Relaxed structures: amorphous Cu43B30Ni16Zr11

A learned potential made each cell by melting and quenching, and DFT then relaxed it at 0 K.

A cell of the glass, with its volume free (B30Cu42Ni16Zr11), relaxed in r2SCAN:
99
Lattice="10.3034 0 0 0 10.3034 0 0 0 10.3034" pbc="T T T"
B 1.467 9.573 0.038
B 5.199 0.806 0.129
B 5.387 2.494 0.136
Cu 8.85 4.41 0.213
B 6.17 8.189 0.182
Ni 6.394 4.898 0.409
Zr 3.89 9.095 0.6
Zr 0.889 7.206 0.768
Cu 8.018 8.797 0.897
Cu 2.509 5.129 0.952
B 6.857 6.884 0.96
Cu 10.003 9.966 1.13
Cu 9.938 2.16 1.199
Ni 4.916 6.705 1.215
Ni 1.821 0.761 1.276
Zr 7.067 1.471 1.577
Cu 4.188 1.394 1.818
Cu 2.147 3.016 1.832
Cu 0.071 4.548 1.972
Ni 8.437 6.444 2.084
Zr 4.667 4.055 2.445
B 6.437 5.905 2.396
Cu 7.686 4.257 2.481
Cu 1.687 9.113 2.601
Cu 3.143 7.171 2.8
Cu 9.597 8.436 2.998
B 5.569 0.197 3.081
B 10.152 6.32 3.051
Zr 6.57 8.286 3.205
Cu 0.134 0.549 3.324
B 5.031 6.37 3.285
B 5.512 1.831 3.378
Cu 8.837 2.424 3.442
Ni 1.897 5.184 3.406
Cu 3.981 9.362 3.367
Cu 2.586 1.188 3.575
B 1.203 7.336 3.591
B 6.779 2.955 3.695
Cu 0.826 2.965 3.764
Cu 7.21 0.815 4.279
B 3.797 5.639 4.306
Cu 9.341 4.637 4.402
B 0.462 6.119 4.624
B 5.403 2.866 4.699
Ni 8.466 6.862 4.722
Ni 4.717 0.756 4.924
Ni 4.576 7.485 4.948
B 1.215 1.454 5.05
Zr 6.238 5.201 5.034
Cu 8.531 9.363 5.002
Cu 9.5 1.158 5.43
Zr 3.107 3.504 5.363
Ni 2.24 6.557 5.402
Ni 0.189 7.974 5.394
Zr 2.222 9.432 5.47
Cu 7.737 2.909 5.719
B 4.755 9.269 5.987
Cu 0.218 3.213 6.102
Cu 6.595 8.013 6.14
B 3.998 5.863 6.169
Cu 6.614 0.147 6.512
Cu 0.061 5.724 6.518
B 8.765 7.982 6.458
Cu 5.365 2.503 6.705
Cu 3.844 0.711 7.139
Cu 1.411 1.223 7.084
B 4.619 4.545 7.116
Ni 3.599 7.816 7.062
Cu 9.928 9.687 7.12
Cu 8.057 6.288 7.265
Ni 6.642 4.349 7.445
Cu 8.498 1.489 7.59
B 3.549 3.189 7.706
Cu 1.137 7.664 7.658
B 1.845 3.184 7.815
B 0.574 4.318 7.928
Ni 8.947 3.902 7.975
B 0.234 2.588 8.24
Cu 7.675 8.788 8.214
Zr 2.606 5.437 8.275
Cu 5.118 9.254 8.257
Ni 2.312 9.59 8.514
Cu 6.036 1.139 8.62
Zr 5.532 6.57 8.655
B 7.61 5.059 8.948
Ni 10.186 5.896 8.938
B 2.985 7.807 8.976
Ni 4.874 3.822 9.062
Cu 9.922 8.676 9.313
Cu 0.402 0.815 9.353
B 9.279 2.376 9.457
Cu 7.26 2.947 9.451
Zr 3.089 1.781 9.609
Cu 8.27 0.43 9.714
Cu 8.249 6.832 9.8
Cu 0.879 3.756 10.005
B 3.382 6.734 10.194
B 4.294 5.235 10.282
B 6.284 9.826 10.25

A cell of the glass, with its volume free (B30Cu44Ni16Zr11), relaxed in r2SCAN:
101
Lattice="10.3246 0 0 0 10.3246 0 0 0 10.3246" pbc="T T T"
Cu 10.138 7.714 0.072
Cu 8.352 1.874 0.204
Cu 6.251 4.216 0.269
Cu 0.15 5.23 0.28
Cu 1.305 0.97 0.367
Ni 6.772 9.926 0.4
Cu 3.991 3.726 0.784
B 8.538 8.899 0.801
B 4.792 0.434 0.948
B 9.608 3.471 0.931
Cu 2.463 5.779 0.963
B 1.823 7.9 1
Zr 7.989 6.5 1.137
B 3.348 1.555 1.231
Cu 4.86 6.08 1.339
Ni 2.895 9.628 1.277
B 8.627 0.255 1.443
Cu 1.52 3.403 1.5
Cu 7.862 3.643 1.952
Ni 9.785 1.911 2.234
B 7.681 9.332 2.249
Zr 5.301 8.603 2.274
Zr 0.205 9.312 2.316
Cu 0.636 6.653 2.4
Zr 6.599 1.349 2.457
Cu 5.585 4.246 2.669
Cu 9.955 4.502 2.717
Cu 1.798 1.169 2.754
B 6.222 6.413 2.805
Ni 4.029 0.584 2.947
Cu 3.55 2.913 3.027
Cu 2.68 7.842 3.148
Cu 2.563 5.072 3.194
B 9.172 6.324 3.472
Ni 7.646 7.69 3.585
Ni 8.68 0.249 3.686
Ni 7.517 5.243 3.776
B 6.961 9.64 3.841
B 0.304 0.958 4.098
Cu 1.129 3.109 4.193
B 6.471 3.111 4.214
B 5.382 0.084 4.312
B 5.164 1.887 4.25
B 3.965 9.239 4.338
Ni 9.975 7.774 4.623
Zr 8.822 2.821 4.692
Zr 4.71 6.268 4.652
Cu 1.793 9.688 4.684
Ni 4.728 3.723 5.021
Cu 1.701 6.293 5.014
B 10.051 9.814 4.957
B 2.713 4.262 5.098
Ni 9.696 5.226 5.058
Ni 5.894 8.49 5.063
B 8.345 9.025 5.106
B 6.783 4.301 5.428
Zr 3.093 1.718 5.484
Cu 3.101 8.158 5.955
Cu 8.554 0.533 6.14
Zr 7.821 6.667 6.13
Cu 0.589 1.162 6.232
Cu 4.677 9.975 6.331
B 10.31 6.619 6.406
Zr 6.253 1.982 6.549
B 3.519 4.087 6.583
Zr 0.953 4.325 6.923
Cu 5.541 4.886 7.007
Cu 7.17 9.094 6.964
Cu 8.13 4.128 7.147
B 1.465 6.979 7.066
Cu 3.248 6.005 7.296
Zr 10.217 8.826 7.271
Cu 5.28 7.468 7.358
Cu 2.431 10.132 7.419
B 4.2 1.118 7.707
Cu 9.434 2.06 7.861
B 2.419 8.082 7.967
Cu 2.08 2.057 8.146
Cu 4.289 3.131 8.304
Cu 9.424 6.153 8.412
B 0.706 0.538 8.534
Cu 7.769 0.457 8.521
Cu 5.539 9.912 8.525
B 6.442 3.752 8.571
B 7.616 2.536 8.695
Cu 6.996 5.865 8.783
B 3.599 9.028 8.831
Cu 1.506 6.585 9.106
Cu 8.021 8.243 9.1
Cu 2.384 4.357 9.282
Cu 4.58 5.549 9.295
Ni 1.593 9.14 9.545
Ni 3.636 0.751 9.586
Cu 0.415 2.921 9.638
Ni 8.524 4.102 9.624
Ni 5.956 1.875 9.658
Cu 5.834 7.679 9.869
Cu 9.667 10.154 9.893
B 2.666 2.487 10.163
Ni 3.463 7.65 10.244
B 4.596 9.337 10.289

A cell of the glass, with its volume free (B30Cu42Ni16Zr11), relaxed in r2SCAN:
99
Lattice="10.2834 0 0 0 10.2834 0 0 0 10.2834" pbc="T T T"
Ni 7.172 5.012 0.046
Cu 2.519 0.137 0.164
Ni 0.009 2.686 0.177
Cu 9.91 7.93 0.284
Zr 2.835 2.862 0.413
B 6.795 2.94 0.414
B 8.452 3.43 0.375
B 5.279 3.654 0.522
B 4.179 9.271 0.451
Cu 2.219 8.15 1.041
B 0.926 1.23 1.07
B 8.362 8.965 1.278
Cu 6.284 9.224 1.337
Zr 8.264 1.198 1.407
Ni 9.564 4.708 1.5
Cu 5.734 6.337 1.476
Ni 5.603 2.114 1.954
B 1.27 4.607 1.967
Cu 3.025 5.87 2.049
Ni 4.133 0.167 2.102
B 2.222 0.997 2.098
Cu 4.292 8.027 2.129
Cu 0.745 6.683 2.217
Cu 7.239 3.975 2.269
Cu 4.733 4.346 2.39
Zr 8.393 6.839 2.592
Zr 0.258 9.559 2.56
B 6.046 0.34 2.972
Zr 0.483 2.431 3.069
Cu 3.282 2.505 3.092
Ni 7.939 9.547 3.256
B 2.062 4.257 3.416
B 0.33 4.952 3.452
Cu 6.171 8.007 3.56
Cu 2.46 8.202 3.6
B 9.057 0.922 3.729
Ni 7.279 1.717 3.761
Cu 2.413 0.343 4.027
Cu 8.737 4.36 4.022
B 0.474 7.591 3.985
Cu 4.479 6.469 4.129
Cu 6.004 3.752 4.372
Cu 1.939 6.087 4.448
B 9.33 8.307 4.431
Cu 4.926 1.489 4.519
Cu 4.349 9.269 4.598
Cu 3.571 4.356 4.714
Cu 6.947 5.904 4.781
B 7.844 7.837 4.996
Ni 0.923 3.937 5.199
Cu 6.485 10.033 5.236
Cu 8.976 2.39 5.297
Cu 0.948 8.918 5.453
Cu 8.885 10.118 5.472
Cu 2.765 2.269 5.569
Cu 0.695 1.075 5.73
Zr 9.85 6.223 5.762
B 4.697 3.181 5.993
Cu 5.969 7.756 6.022
Ni 5.117 5.148 6.406
Cu 2.805 10.262 6.435
Cu 6.646 2.895 6.539
Zr 3.326 7.538 6.557
B 4.958 9.624 6.798
Ni 4.694 1.424 7.054
B 8.402 1.911 7.168
Cu 0.039 2.922 7.241
Cu 8.233 8.352 7.163
B 0.812 7.86 7.28
B 8.33 3.595 7.372
Cu 6.999 0.388 7.49
B 1.065 9.581 7.462
Zr 2.847 4.117 7.553
Zr 7.202 5.774 7.701
B 1.535 6.309 7.724
Cu 9.555 0.397 7.752
B 0.562 4.857 7.83
B 4.751 6.05 8.216
Cu 1.636 1.374 8.325
Ni 9.797 6.76 8.408
Cu 5.966 8.482 8.383
B 10.034 8.755 8.399
Ni 3.848 9.813 8.542
Cu 5.298 3.415 8.626
B 3.068 6.322 8.598
B 3.619 1.66 8.663
B 1.019 3.5 8.962
Ni 9.258 4.4 9.014
Cu 1.864 8.261 9.016
Ni 7.892 2.243 9.055
Cu 8.034 9.691 9.529
B 5.781 6.384 9.583
Ni 4.14 7.591 9.753
Zr 5.56 0.929 9.871
Ni 4.144 5.162 10.043
Cu 0.115 10.279 9.977
Zr 1.293 5.57 10.097
B 8.968 6.002 10.18
Cu 7.429 7.453 10.222

A cell of the glass, with its volume free (B30Cu44Ni16Zr11), relaxed in r2SCAN:
101
Lattice="10.3298 0 0 0 10.3298 0 0 0 10.3298" pbc="T T T"
Cu 8.398 1.179 0.088
B 0.653 6.287 0.417
Cu 8.407 6.34 0.637
B 4.257 0.846 0.652
Ni 5.987 2.163 0.748
Cu 1.96 4.588 0.695
Cu 4.965 7.734 0.659
Cu 9.939 4.449 0.859
Cu 4.36 3.981 1.031
Cu 6.083 5.68 1.026
Cu 2.682 6.946 0.953
B 10.185 0.522 1.214
B 4.616 9.613 1.288
Zr 2.121 9.927 1.326
Ni 2.708 2.167 1.396
Ni 0.609 7.814 1.656
Zr 8.682 9.047 1.709
B 7.101 0.736 1.817
Cu 7.752 4.212 1.876
B 0.827 1.493 2.176
Cu 9.041 2.098 2.17
B 5.74 3.573 2.444
Ni 6.232 9.167 2.514
B 6.956 2.32 2.602
Cu 4.005 5.842 2.581
B 5.563 7.123 2.58
Cu 0.826 3.472 2.722
Cu 9.59 5.917 2.761
Ni 3.924 8.373 2.777
Zr 4.79 1.065 3.005
Cu 1.586 5.702 2.982
Cu 7.52 6.977 3.011
B 1.999 8.173 3.225
Cu 3.45 3.63 3.289
Cu 0.41 9.884 3.482
Ni 6.11 5.236 3.551
B 0.464 7.537 3.619
Cu 2.241 1.56 3.749
Cu 10.216 1.8 4.239
Zr 7.626 0.67 4.268
B 7.028 8.615 4.258
Ni 6.075 3.056 4.382
Cu 9.126 8.267 4.5
Cu 2.995 9.677 4.517
Zr 8.639 4.053 4.575
Cu 2.931 6.777 4.585
Cu 5.384 7.272 4.675
B 3.956 2.586 5.091
Ni 0.007 6.141 5.079
Cu 4.187 4.83 5.195
B 5.403 1.516 5.427
Cu 5.385 9.729 5.369
B 6.351 4.838 5.492
B 3.604 0.967 5.646
Zr 1.491 4.068 5.554
Cu 7.617 6.582 5.583
B 7.685 8.887 5.789
Zr 1.228 8.391 5.866
Cu 1.359 0.969 5.994
Cu 9.533 10.246 6.011
B 9.836 2.273 6.121
Cu 3.883 7.987 6.427
Cu 7.658 2.348 6.45
Ni 5.423 3.349 6.652
B 9.464 5.443 6.726
Ni 2.763 5.969 7.028
Ni 2.987 2.43 7.079
Cu 5.266 5.841 7.117
B 0.697 6.19 7.1
Cu 6.32 8.106 7.113
Cu 7.268 0.038 7.152
B 0.799 2.459 7.338
Ni 2.861 10.042 7.321
Cu 5.018 0.93 7.449
Cu 7.522 4.896 7.356
Ni 9.567 3.63 7.548
Zr 9.17 8.041 7.639
B 3.739 4.266 7.749
B 4.733 9.264 7.767
B 0.687 9.853 7.854
Cu 9.284 1.162 8.062
Cu 1.55 4.317 8.288
B 4.739 2.836 8.359
Cu 6.807 2.085 8.7
Cu 4.575 7.501 8.719
Cu 9.899 5.674 8.945
Zr 1.774 7.711 8.863
Cu 6.911 6.744 9.135
Cu 5.827 4.427 9.188
B 1.833 10.26 9.15
B 4.694 1.571 9.496
Ni 3.22 3.08 9.498
Cu 3.614 5.517 9.465
Ni 3.834 9.695 9.541
Cu 8.208 3.817 9.665
Ni 10.208 9.675 9.781
Zr 6.479 9.778 9.761
B 2.874 1.159 9.883
Zr 0.666 2.156 9.899
B 8.346 8.237 9.873
B 9.901 7.606 10.164

A cell of the glass, with its volume free (B30Cu42Ni16Zr11), relaxed in r2SCAN:
99
Lattice="10.2707 0 0 0 10.2707 0 0 0 10.2707" pbc="T T T"
B 6.173 9.449 0.088
Cu 3.103 1.652 0.217
B 7.619 0.024 0.303
Cu 2.011 4.019 0.405
Zr 8.574 2.363 0.711
Cu 1.368 6.374 0.668
Ni 3.541 7.504 0.822
Cu 1.476 8.872 0.889
Cu 9.645 9.97 0.954
Cu 8.088 5.672 1.135
B 5.103 8.803 1.256
B 0.618 2.909 1.487
Zr 5.658 1.107 1.598
Cu 4.17 3.49 1.569
Ni 6.616 3.794 1.701
Cu 5.437 5.964 1.925
Zr 7.416 8.248 1.937
B 7.951 0.383 1.962
Cu 1.336 1.047 2.032
Cu 0.039 4.798 1.978
Cu 3.42 9.882 1.968
Cu 2.996 5.514 2.192
B 2.194 7.449 2.261
Cu 10.142 7.482 2.334
B 3.303 1.692 2.441
B 8.389 4.087 2.849
Cu 2.046 3.421 2.959
B 5.347 9.153 2.966
Cu 7.729 2.077 3.192
Cu 4.019 7.485 3.341
Ni 10.009 2.801 3.367
Cu 1.675 9.065 3.365
Ni 7.21 5.576 3.535
B 6.358 3.57 3.637
Zr 9.609 10.228 3.649
Ni 6.871 10.188 3.738
Cu 4.314 2.891 3.848
Cu 4.381 0.458 4.024
Cu 9.561 5.681 4.088
B 5.325 6.021 4.146
Cu 1.611 6.644 4.077
Ni 6.22 7.828 4.413
Cu 3.402 5.12 4.535
Zr 1.802 1.508 4.938
B 8.142 7.016 4.995
Cu 10.032 7.903 5.008
B 7.985 1.045 5.059
Ni 6.165 1.987 5.094
B 9.625 1.695 5.212
Cu 3.278 8.804 5.165
Ni 5.644 4.419 5.338
B 1.24 9.396 5.296
Cu 1.128 4.408 5.383
B 6.75 6.03 5.409
Zr 8.269 3.645 5.481
Cu 8.061 9.113 5.683
B 4.274 1.641 5.776
Cu 4.387 6.737 6.028
Ni 3.55 3.366 6.105
Zr 5.596 9.857 6.327
B 0.081 2.532 6.536
Cu 10.15 10.189 6.549
Ni 9.386 6.079 6.631
Ni 6.961 7.287 6.849
Ni 2.545 10.177 6.986
Cu 7.794 1.034 7.056
B 10.025 4.192 7.133
B 6.733 5.131 7.095
B 2.797 5.401 7.083
Zr 1.493 7.666 7.106
B 3.84 8.458 7.181
Cu 6.249 2.891 7.406
B 1.04 5.371 7.42
B 8.322 4.609 7.723
Ni 4.658 4.683 7.7
Cu 9.145 8.301 7.777
B 0.632 1.285 7.88
Cu 4.166 1.626 7.872
B 5.376 7.983 7.908
Zr 1.975 3.271 8.013
B 5.746 6.224 8.197
Ni 9.175 2.756 8.3
Ni 3.74 6.842 8.437
Ni 6.962 9.047 8.599
B 2.179 0.941 8.684
B 1.984 5.849 8.845
Cu 9.03 0.32 8.928
Cu 0.948 9.52 8.939
Cu 7.815 6.533 8.972
Cu 6.427 1.062 9.118
Cu 7.171 4.177 9.424
Zr 9.987 5.085 9.415
Zr 3.903 9.522 9.356
B 2.158 7.576 9.503
Cu 5.086 2.991 9.685
Cu 0.676 1.767 10.009
Cu 5.76 7.322 10.035
Cu 4.28 5.227 10.137
Cu 9.577 7.762 10.153

A cell of the glass, with its volume free (B30Cu44Ni16Zr11), relaxed in r2SCAN:
101
Lattice="10.3255 0 0 0 10.3255 0 0 0 10.3255" pbc="T T T"
Zr 4.655 4.916 0.306
B 3.014 0.317 0.421
Ni 4.245 1.887 0.482
B 5.588 7.342 0.59
Zr 9.97 9.202 0.553
Ni 9.182 1.993 0.745
Ni 7.262 8.56 0.969
Cu 1.233 1.335 1.087
B 2.307 4.986 1.094
Cu 6.539 2.358 1.238
Cu 0.96 6.726 1.349
Cu 8.838 6.808 1.404
Zr 5.117 9.734 1.374
Cu 2.407 8.763 1.571
Cu 7.885 4.349 1.669
Cu 0.468 3.652 2.102
Cu 7.928 0.355 2.223
Cu 3.045 3.21 2.211
Cu 4.335 7.134 2.216
B 9.906 1.04 2.331
Cu 6.616 6.273 2.324
B 4.909 1.919 2.415
Cu 3.129 0.73 2.466
B 3.339 5.32 2.474
B 1.632 5.195 2.639
B 0.728 8.126 2.926
Cu 5.162 4.106 2.961
Ni 0.868 10.043 2.966
Cu 8.872 2.727 3.13
Cu 6.591 8.503 3.324
Cu 9.063 8.603 3.289
Cu 1.248 2.042 3.538
Ni 2.168 6.889 3.553
Cu 6.623 2.176 3.707
Zr 9.868 5.825 3.717
Ni 5.275 0.236 3.825
Cu 3.546 8.841 3.799
B 7.203 0.008 4.128
Cu 7.319 4.512 4.114
Cu 4.058 2.23 4.285
Cu 5.178 6.091 4.421
Cu 7.516 6.775 4.728
Cu 2.552 0.446 4.753
Zr 2.479 4.447 4.828
Zr 9.602 0.724 4.865
Ni 1.18 8.645 5.075
B 8.002 2.871 5.206
Cu 10.106 3.395 5.156
Cu 5.422 8.486 5.417
B 1.503 2.143 5.511
B 1.241 6.62 5.455
Cu 7.866 8.982 5.59
Cu 5.609 3.539 5.675
Cu 3.366 7.093 5.746
Ni 7.008 1.019 5.813
B 3.096 9.14 5.921
B 0.276 5.301 6.005
Cu 9.581 7.355 6.034
Cu 4.527 0.273 6.278
B 4.651 5.349 6.251
Ni 8.486 4.781 6.363
Cu 3.295 2.257 6.605
B 10.016 9.464 6.587
Cu 1.51 0.408 6.785
B 8.502 0.065 7.035
Cu 8.492 2.268 7.137
B 3.561 4.26 7.073
Ni 1.982 5.621 7.114
Zr 6.851 6.989 7.389
Cu 6.451 9.695 7.506
Zr 0.97 3.288 7.614
Cu 4.319 8.421 7.628
Cu 5.724 1.917 7.703
Zr 1.534 8.188 7.742
Cu 6.05 4.459 7.947
Ni 10.052 5.911 7.962
Ni 4.131 5.971 8.068
Ni 9.093 8.711 8.133
B 8.996 3.977 8.154
Cu 10.064 0.644 8.376
B 8.115 5.318 8.528
Ni 3.947 3.268 8.713
Cu 2.192 1.079 9.042
B 9.313 2.561 9.045
Cu 4.573 0.05 9.092
B 5.334 6.918 9.279
B 8.805 6.946 9.295
Zr 7.487 0.609 9.539
Ni 7.497 3.403 9.514
Cu 2.062 5.834 9.523
B 7.75 8.362 9.458
B 5.962 8.573 9.492
B 5.644 2.691 9.634
B 0.23 7.093 9.565
B 0.46 2.175 9.747
B 2.424 9.386 9.828
Ni 3.692 7.769 9.968
B 1.612 7.939 10.081
Cu 2.104 3.344 10.238
Cu 7.122 5.969 10.186
Zr 9.908 4.682 10.272
